Relaxed structures: P63/mmc Hf(10-10) on I4/mcm Co2B(101)

2 cells of Hf(10-10) on 2 of Co2B(101), with [0001] along [010]; the film is strained by +2.0% and −2.2% in the plane and −0.3% along its normal. The learned potential PET-MAD placed the film on the substrate, for up to three pairs of terminations. DFT then relaxed up to 6 Å on each side of the interface, with the rest of the substrate held and the rest of the film rigid, and the same atoms of each slab alone.

The interface (B14Co28Hf20), relaxed in r2SCAN+rVV10:
62
Lattice="-2.9654 3.9182 0 -5.1771 -3.9182 0 0 0 38.4" pbc="T T F"
Co -7.168 -0.301 7.481
Co -3.097 -0.301 7.481
B -3.166 -2.396 7.743
B -2.06 1.522 7.743
Co -5.202 -1.894 8.005
Co -4.096 2.024 8.005
Co -5.202 0.182 9.087
Co -1.131 0.182 9.087
B -4.272 -3.233 9.349
B -3.166 0.685 9.349
Co -3.236 -1.411 9.611
Co -2.13 2.508 9.611
Co -5.309 -1.974 10.693
Co -4.203 1.944 10.693
B -4.272 -0.152 10.955
B -0.201 -0.152 10.955
Co -6.308 0.351 11.217
Co -2.236 0.351 11.217
Co -3.342 -1.491 12.299
Co -2.236 2.427 12.299
B -5.378 -0.989 12.561
B -1.307 -0.989 12.561
Co -5.447 -3.084 12.823
Co -4.341 0.834 12.823
Co -6.428 0.252 13.91
Co -2.344 0.292 13.889
B -2.418 -1.802 14.13
B -6.494 -1.837 14.236
Co -4.471 -1.326 14.419
Co -3.326 2.63 14.43
Co -4.471 0.766 15.403
Co -5.516 -3.16 15.575
B -3.522 -2.612 15.743
B -2.435 1.3 15.75
Co -2.447 -0.856 15.982
Co -6.564 -0.791 16.123
B -3.505 0.482 17.084
Co -4.51 -1.341 17.186
Co -3.455 2.6 17.262
Co -1.585 0.875 17.556
Co -5.525 1.023 17.556
B -4.719 -3.347 17.824
Hf -6.374 -1.127 19.049
Hf -3.721 0.685 19.373
Hf -0.984 -0.28 19.843
Hf -3.623 -2.248 19.922
Hf -5.109 -0.233 21.91
Hf -2.468 1.816 21.885
Hf -4.91 -3.131 22.742
Hf -2.316 -1.17 22.685
Hf -6.386 -1.165 24.621
Hf -3.797 0.794 24.621
Hf -3.611 -2.148 25.504
Hf -1.023 -0.189 25.504
Hf -5.097 -0.186 27.354
Hf -2.508 1.773 27.354
Hf -4.909 -3.126 28.265
Hf -2.32 -1.167 28.265
Hf -6.395 -1.172 30.064
Hf -3.806 0.787 30.064
Hf -3.62 -2.149 30.945
Hf -1.031 -0.19 30.945

The strained slab of P63/mmc Hf(10-10) alone (Hf20), relaxed in r2SCAN+rVV10:
20
Lattice="-2.9654 3.9182 0 -5.1771 -3.9182 0 0 0 25.6" pbc="T T F"
Hf -6.41 -1.067 6.913
Hf -3.826 0.888 6.915
Hf -3.631 -2.051 7.8
Hf -1.042 -0.093 7.799
Hf -5.112 -0.089 9.596
Hf -2.522 1.869 9.594
Hf -4.925 -3.028 10.512
Hf -2.335 -1.069 10.511
Hf -6.401 -1.07 12.362
Hf -3.813 0.889 12.362
Hf -3.627 -2.053 13.246
Hf -1.038 -0.094 13.246
Hf -5.113 -0.091 15.095
Hf -2.524 1.868 15.095
Hf -4.924 -3.031 16.006
Hf -2.336 -1.072 16.006
Hf -6.411 -1.077 17.805
Hf -3.822 0.883 17.805
Hf -3.636 -2.054 18.687
Hf -1.047 -0.095 18.687
